Relaxed structures from a DFT study of Ni(cyclo[CCHCHCHCH])(NO) adsorbed on Ni(111)

They can include metastable forms and reference structures, such as a clean host or a free molecule. Learned potentials proposed many of the starting structures, and made any amorphous part.

A slab (C5H4NNi65O, net moment 37.5 μB), relaxed in rev-vdW-DF2 with the first 32 atoms held:
76
Lattice="9.8909 0 0 -4.9455 8.5658 0 0 0 22.5" pbc="T T F"
Ni 0 0 6
Ni 2.473 0 6
Ni 4.946 0 6
Ni 7.418 0 6
Ni -1.236 2.141 6
Ni 1.236 2.141 6
Ni 3.709 2.141 6
Ni 6.182 2.141 6
Ni -2.473 4.283 6
Ni 0 4.283 6
Ni 2.473 4.283 6
Ni 4.946 4.283 6
Ni -3.709 6.424 6
Ni -1.236 6.424 6
Ni 1.236 6.424 6
Ni 3.709 6.424 6
Ni 0 1.428 8.019
Ni 2.473 1.428 8.019
Ni 4.946 1.428 8.019
Ni 7.418 1.428 8.019
Ni -1.236 3.569 8.019
Ni 1.236 3.569 8.019
Ni 3.709 3.569 8.019
Ni 6.182 3.569 8.019
Ni -2.473 5.71 8.019
Ni 0 5.71 8.019
Ni 2.473 5.71 8.019
Ni 4.946 5.71 8.019
Ni -3.709 7.852 8.019
Ni -1.236 7.852 8.019
Ni 1.236 7.852 8.019
Ni 3.709 7.852 8.019
Ni 1.241 0.71 10.008
Ni 3.727 0.71 10.027
Ni 6.192 0.718 10.014
Ni 8.655 0.715 10.033
Ni 4.968 2.85 10.039
Ni 2.479 2.854 10.017
Ni 3.719 4.99 10.024
Ni 6.213 4.981 10.048
Ni -2.461 7.128 10.016
Ni 0.009 7.134 10.029
Ni 2.466 7.13 10.033
Ni 4.944 7.13 10.018
Ni -0.011 2.849 10.065
Ni 7.437 2.871 10.062
Ni -1.215 4.984 10.054
Ni 1.233 4.999 10.059
Ni 2.473 0.018 12.001
Ni 4.917 0.024 12.033
Ni 1.279 2.097 12.004
Ni 3.724 2.146 12.018
Ni 2.524 4.257 12.014
Ni 4.961 4.286 12.023
Ni 3.723 6.412 12.02
Ni 6.162 6.435 12
Ni -1.265 6.472 12.038
Ni -4.89 8.536 12.005
Ni 6.183 2.176 12.094
Ni 0.061 4.197 12.139
Ni 1.231 6.411 12.087
Ni 2.496 8.529 12.061
Ni -1.193 2.115 12.171
Ni -2.442 4.365 12.195
N 7.376 1.368 13.228
C 0.233 6.313 13.898
C 0.663 4.903 13.998
C -1.236 6.274 14.011
Ni 1.236 7.904 14.026
C -0.494 4.05 14.12
C -1.692 4.882 14.091
H 1.666 4.607 14.316
O 7.086 0.985 14.436
H -1.826 7.101 14.413
H -0.479 3.044 14.541
H -2.61 4.592 14.615

A slab (C5H4NNi65O, net moment 37.6 μB), relaxed in rev-vdW-DF2 with the first 32 atoms held:
76
Lattice="9.8909 0 0 -4.9455 8.5658 0 0 0 22.5" pbc="T T F"
Ni 0 0 6
Ni 2.473 0 6
Ni 4.946 0 6
Ni 7.418 0 6
Ni -1.236 2.141 6
Ni 1.236 2.141 6
Ni 3.709 2.141 6
Ni 6.182 2.141 6
Ni -2.473 4.283 6
Ni 0 4.283 6
Ni 2.473 4.283 6
Ni 4.946 4.283 6
Ni -3.709 6.424 6
Ni -1.236 6.424 6
Ni 1.236 6.424 6
Ni 3.709 6.424 6
Ni 0 1.428 8.019
Ni 2.473 1.428 8.019
Ni 4.946 1.428 8.019
Ni 7.418 1.428 8.019
Ni -1.236 3.569 8.019
Ni 1.236 3.569 8.019
Ni 3.709 3.569 8.019
Ni 6.182 3.569 8.019
Ni -2.473 5.71 8.019
Ni 0 5.71 8.019
Ni 2.473 5.71 8.019
Ni 4.946 5.71 8.019
Ni -3.709 7.852 8.019
Ni -1.236 7.852 8.019
Ni 1.236 7.852 8.019
Ni 3.709 7.852 8.019
Ni 1.242 0.736 10.041
Ni 3.712 0.722 10.024
Ni 6.182 0.713 10.018
Ni 8.659 0.719 10.027
Ni 4.946 2.851 10.018
Ni 7.43 2.855 10.028
Ni -1.212 4.992 10.03
Ni 1.251 4.984 10.048
Ni 3.692 4.981 10.043
Ni 6.181 4.99 10.019
Ni -2.468 7.144 10.026
Ni 0.007 7.15 10.037
Ni 2.475 7.147 10.031
Ni 4.948 7.134 10.013
Ni 0.004 2.84 10.085
Ni 2.474 2.853 10.062
Ni 6.208 2.174 12.045
Ni -2.458 4.344 12.007
Ni -0.008 4.308 12.042
Ni 4.972 4.304 12.001
Ni -3.703 6.418 12.021
Ni -1.233 6.431 12.028
Ni 3.726 6.436 12.003
Ni 1.231 6.45 12.008
Ni -4.917 8.516 11.994
Ni -2.476 8.533 12.013
Ni 3.733 2.134 12.05
Ni -0.029 8.546 12.066
Ni 2.488 8.53 12.095
Ni 1.206 2.111 12.175
Ni -1.217 2.151 12.162
Ni 2.468 4.332 12.174
N 7.374 1.396 13.23
C 3.343 2.397 13.948
C 2.027 1.749 14.047
Ni 5.066 1.665 14.046
C 1.002 2.758 14.139
C 3.081 3.847 14.057
C 1.661 4.068 14.131
H 1.893 0.71 14.36
O 6.908 1.344 14.442
H 3.83 4.564 14.402
H 1.193 4.965 14.539
H 0.01 2.603 14.568

A slab (C5H4NNi65O, net moment 37.2 μB), relaxed in rev-vdW-DF2 with the first 32 atoms held:
76
Lattice="9.8909 0 0 -4.9455 8.5658 0 0 0 22.5" pbc="T T F"
Ni 0 0 6
Ni 2.473 0 6
Ni 4.946 0 6
Ni 7.418 0 6
Ni -1.236 2.141 6
Ni 1.236 2.141 6
Ni 3.709 2.141 6
Ni 6.182 2.141 6
Ni -2.473 4.283 6
Ni 0 4.283 6
Ni 2.473 4.283 6
Ni 4.946 4.283 6
Ni -3.709 6.424 6
Ni -1.236 6.424 6
Ni 1.236 6.424 6
Ni 3.709 6.424 6
Ni 0 1.428 8.019
Ni 2.473 1.428 8.019
Ni 4.946 1.428 8.019
Ni 7.418 1.428 8.019
Ni -1.236 3.569 8.019
Ni 1.236 3.569 8.019
Ni 3.709 3.569 8.019
Ni 6.182 3.569 8.019
Ni -2.473 5.71 8.019
Ni 0 5.71 8.019
Ni 2.473 5.71 8.019
Ni 4.946 5.71 8.019
Ni -3.709 7.852 8.019
Ni -1.236 7.852 8.019
Ni 1.236 7.852 8.019
Ni 3.709 7.852 8.019
Ni 1.237 0.732 10.041
Ni 3.714 0.716 10.024
Ni 6.187 0.73 10.045
Ni 8.657 0.723 10.032
Ni -0.01 2.847 10.05
Ni 2.467 2.856 10.028
Ni 4.955 2.854 10.012
Ni -1.235 4.982 10.033
Ni 1.243 4.987 10.018
Ni 3.724 4.985 10.036
Ni -2.473 7.14 10.023
Ni 0.006 7.133 10.01
Ni 2.483 7.133 10.015
Ni 4.956 7.132 10.025
Ni 7.421 2.852 10.094
Ni 6.21 4.976 10.062
Ni 0.024 4.335 12.038
Ni 2.479 4.327 12.031
Ni -3.694 6.426 12.027
Ni 1.256 6.44 12.001
Ni 3.722 6.426 12.022
Ni -1.239 6.451 11.996
Ni 0.001 8.511 12.006
Ni 2.464 8.52 12.006
Ni 4.95 8.52 12.01
Ni -2.474 8.552 12.026
Ni 3.69 2.116 12.054
Ni 8.612 2.056 12.141
Ni 1.234 2.152 12.088
Ni 4.971 4.311 12.093
Ni 6.166 2.107 12.164
Ni -2.388 4.302 12.191
N 4.863 2.88 13.23
C 0.633 2.968 13.886
C -0.377 1.894 13.997
Ni 2.512 2.885 14.033
C -0.13 4.225 14.008
C 8.2 2.475 14.121
C -1.564 3.927 14.092
H -0.134 0.879 14.322
O 4.387 2.936 14.437
H 0.296 5.145 14.414
H 7.333 1.961 14.54
H -2.271 4.582 14.614

A slab (C5H4NNi65O, net moment 37.8 μB), relaxed in rev-vdW-DF2 with the first 32 atoms held:
76
Lattice="9.8909 0 0 -4.9455 8.5658 0 0 0 22.5" pbc="T T F"
Ni 0 0 6
Ni 2.473 0 6
Ni 4.946 0 6
Ni 7.418 0 6
Ni -1.236 2.141 6
Ni 1.236 2.141 6
Ni 3.709 2.141 6
Ni 6.182 2.141 6
Ni -2.473 4.283 6
Ni 0 4.283 6
Ni 2.473 4.283 6
Ni 4.946 4.283 6
Ni -3.709 6.424 6
Ni -1.236 6.424 6
Ni 1.236 6.424 6
Ni 3.709 6.424 6
Ni 0 1.428 8.019
Ni 2.473 1.428 8.019
Ni 4.946 1.428 8.019
Ni 7.418 1.428 8.019
Ni -1.236 3.569 8.019
Ni 1.236 3.569 8.019
Ni 3.709 3.569 8.019
Ni 6.182 3.569 8.019
Ni -2.473 5.71 8.019
Ni 0 5.71 8.019
Ni 2.473 5.71 8.019
Ni 4.946 5.71 8.019
Ni -3.709 7.852 8.019
Ni -1.236 7.852 8.019
Ni 1.236 7.852 8.019
Ni 3.709 7.852 8.019
Ni 1.247 0.716 10.041
Ni 3.72 0.706 10.004
Ni 8.653 0.703 10.029
Ni 7.428 2.848 10.016
Ni 0.017 2.852 10.032
Ni 2.48 2.854 10.022
Ni 4.952 2.85 10.02
Ni -1.226 4.995 10.012
Ni 6.186 4.994 10.018
Ni -2.467 7.144 10.018
Ni 4.936 7.13 10.043
Ni 6.181 0.694 10.055
Ni 1.251 5.007 10.051
Ni 3.709 5.005 10.051
Ni 0.018 7.139 10.062
Ni 2.475 7.122 10.069
Ni 0.017 0.016 12.009
Ni 7.435 0.017 12.047
Ni -1.225 2.141 12.024
Ni 3.748 2.139 12.038
Ni 6.245 2.163 12.007
Ni -2.467 4.273 12.016
Ni -0.03 4.272 12.014
Ni 4.989 4.278 12.01
Ni -3.689 6.417 12.005
Ni -1.266 6.378 11.993
Ni 1.215 2.158 12.066
Ni 2.476 4.262 12.052
Ni -2.493 8.535 12.093
Ni 0.014 8.558 12.146
Ni 1.196 6.432 12.17
Ni 3.75 6.453 12.178
N 3.66 0.738 13.225
C 2.519 4.719 13.956
C 1.294 5.527 14.043
Ni 2.759 2.866 14.051
C 3.637 5.678 14.064
C 1.644 6.922 14.135
C 3.108 7.015 14.134
H 0.328 5.116 14.349
O 3.4 1.11 14.441
H 4.635 5.398 14.409
H 3.643 7.873 14.544
H 1.008 7.698 14.563

A slab (C5H4NNi65O, net moment 37.5 μB), relaxed in rev-vdW-DF2 with the first 32 atoms held:
76
Lattice="9.8909 0 0 -4.9455 8.5658 0 0 0 22.5" pbc="T T F"
Ni 0 0 6
Ni 2.473 0 6
Ni 4.946 0 6
Ni 7.418 0 6
Ni -1.236 2.141 6
Ni 1.236 2.141 6
Ni 3.709 2.141 6
Ni 6.182 2.141 6
Ni -2.473 4.283 6
Ni 0 4.283 6
Ni 2.473 4.283 6
Ni 4.946 4.283 6
Ni -3.709 6.424 6
Ni -1.236 6.424 6
Ni 1.236 6.424 6
Ni 3.709 6.424 6
Ni 0 1.428 8.019
Ni 2.473 1.428 8.019
Ni 4.946 1.428 8.019
Ni 7.418 1.428 8.019
Ni -1.236 3.569 8.019
Ni 1.236 3.569 8.019
Ni 3.709 3.569 8.019
Ni 6.182 3.569 8.019
Ni -2.473 5.71 8.019
Ni 0 5.71 8.019
Ni 2.473 5.71 8.019
Ni 4.946 5.71 8.019
Ni -3.709 7.852 8.019
Ni -1.236 7.852 8.019
Ni 1.236 7.852 8.019
Ni 3.709 7.852 8.019
Ni 1.246 0.71 10.025
Ni 3.714 0.709 10.015
Ni 6.201 0.707 10.037
Ni 8.668 0.708 10.045
Ni 4.966 2.838 10.031
Ni -0.011 2.853 10.043
Ni 2.47 2.853 10.021
Ni 7.433 2.851 10.04
Ni 1.235 5.001 10.023
Ni 3.707 4.997 10.012
Ni 6.186 4.991 10.019
Ni -0.015 7.13 10.045
Ni 4.959 7.131 10.036
Ni -1.236 5.016 10.05
Ni -2.478 7.132 10.051
Ni 2.476 7.157 10.05
Ni 1.24 2.168 12.019
Ni 3.704 2.161 12.001
Ni -2.457 4.289 12.005
Ni 0.012 4.3 12.023
Ni 2.46 4.284 12.023
Ni 4.907 4.251 11.985
Ni 1.237 6.422 12.025
Ni 3.679 6.403 12.006
Ni -4.857 8.52 12.029
Ni 0.006 8.561 11.99
Ni 2.525 0.044 12.056
Ni -1.205 2.153 12.145
Ni 6.128 2.171 12.118
Ni 6.159 6.324 12.093
Ni -1.232 6.463 12.19
Ni 2.491 8.556 12.19
N 7.349 1.514 13.275
C -4.134 8.069 13.903
C 5.68 6.603 14.015
C -2.694 8.39 14.001
Ni 9.18 0.583 14.138
C -2.882 6.047 14.076
C -1.922 7.141 14.069
H 4.779 6.065 14.324
H -2.647 5.042 14.435
H 2.612 0.753 14.451
O 7.561 1.474 14.555
H -0.956 7.079 14.579
